Relaxed crystal structures

PtI2 (P21/c), relaxed in r2SCAN+D4:
{"group": "P2_1/c", "cell": {"a": 6.702, "b": 8.776, "c": 6.957, "beta": 103.07}, "sites": [["Pt", "4e", 0.2347, 0.1281, 0.4976], ["I", "4e", 0.0154, 0.5795, 0.7722], ["I", "4e", 0.4562, 0.1724, 0.2365]]}

MoPt (Pmma), relaxed in r2SCAN+D4:
{"group": "Pmma", "cell": {"a": 4.467, "b": 2.723, "c": 4.939}, "sites": [["Pt", "2f", 0.25, 0.5, 0.3368], ["Mo", "2e", 0.25, 0, 0.8376]]}

ThPt2 (I4/mmm), relaxed in r2SCAN+D4:
{"group": "I4/mmm", "cell": {"a": 4.159, "c": 14.476}, "sites": [["Pt", "4c", 0, 0.5, 0], ["Pt", "4e", 0, 0, 0.3636], ["Th", "4e", 0, 0, 0.1561]]}

V2Pt3 (Cmmm), relaxed in r2SCAN+D4:
{"group": "Cmmm", "cell": {"a": 19.521, "b": 3.856, "c": 3.827}, "sites": [["V", "2a", 0, 0, 0], ["V", "2c", 0.5, 0, 0.5], ["V", "4g", 0.199, 0, 0], ["Pt", "4h", 0.0988, 0, 0.5], ["Pt", "4g", 0.4034, 0, 0], ["Pt", "4h", 0.2971, 0, 0.5]]}

V2Pt3 (I4/mmm), relaxed in r2SCAN+D4:
{"group": "I4/mmm", "cell": {"a": 2.699, "c": 19.428}, "sites": [["Pt", "2a", 0, 0, 0], ["Pt", "4e", 0, 0, 0.1932], ["V", "4e", 0, 0, 0.4008]]}

V2Pt3 (C2/m), relaxed in r2SCAN+D4:
{"group": "C2/m", "cell": {"a": 13.981, "b": 3.868, "c": 5.449, "beta": 100.77}, "sites": [["V", "4i", 0.0989, 0, 0.0368], ["V", "4i", 0.6991, 0, 0.3509], ["Pt", "4i", 0.5043, 0, 0.2443], ["Pt", "4i", 0.109, 0, 0.5437], ["Pt", "4i", 0.7031, 0, 0.8518]]}

V2Pt3 (Cmcm), relaxed in r2SCAN+D4:
{"group": "Cmcm", "cell": {"a": 3.832, "b": 19.44, "c": 3.849}, "sites": [["V", "4c", 0, 0.2512, 0.25], ["V", "4c", 0, 0.0498, 0.25], ["Pt", "4c", 0, 0.4523, 0.25], ["Pt", "4c", 0, 0.653, 0.25], ["Pt", "4c", 0, 0.8444, 0.25]]}

V2Pt3 (Pmm2), relaxed in r2SCAN+D4:
{"group": "Pmm2", "cell": {"a": 3.83, "b": 3.851, "c": 19.479}, "sites": [["Pt", "1a", 0, 0, 0], ["Pt", "1d", 0.5, 0.5, 0], ["V", "1b", 0, 0.5, 0.0939], ["V", "1c", 0.5, 0, 0.0954], ["Pt", "1a", 0, 0, 0.1917], ["Pt", "1d", 0.5, 0.5, 0.1941], ["V", "1b", 0, 0.5, 0.2944], ["Pt", "1c", 0.5, 0, 0.2981], ["V", "1a", 0, 0, 0.3968], ["Pt", "1d", 0.5, 0.5, 0.393], ["Pt", "1b", 0, 0.5, 0.4998], ["Pt", "1c", 0.5, 0, 0.4976], ["V", "1a", 0, 0, 0.5969], ["V", "1d", 0.5, 0.5, 0.5957], ["Pt", "1b", 0, 0.5, 0.6952], ["Pt", "1c", 0.5, 0, 0.6953], ["V", "1a", 0, 0, 0.7937], ["V", "1d", 0.5, 0.5, 0.794], ["Pt", "1b", 0, 0.5, 0.8881], ["Pt", "1c", 0.5, 0, 0.8884]]}

TiPt2 (I4/mmm), relaxed in r2SCAN+D4:
{"group": "I4/mmm", "cell": {"a": 2.813, "c": 11.537}, "sites": [["Ti", "2a", 0, 0, 0], ["Pt", "4e", 0, 0, 0.3424]]}

V2Pt3 (I4/mmm), relaxed in LDA:
{"group": "I4/mmm", "cell": {"a": 2.676, "c": 19.166}, "sites": [["V", "4e", 0, 0, 0.4006], ["Pt", "2a", 0, 0, 0], ["Pt", "4e", 0, 0, 0.1934]]}

Pt3Sb2 (Ibam), relaxed in r2SCAN+D4:
{"group": "Ibam", "cell": {"a": 6.521, "b": 10.974, "c": 5.339}, "sites": [["Pt", "4a", 0, 0, 0.25], ["Pt", "8j", 0.6285, 0.11, 0], ["Sb", "8j", 0.2395, 0.1547, 0]]}
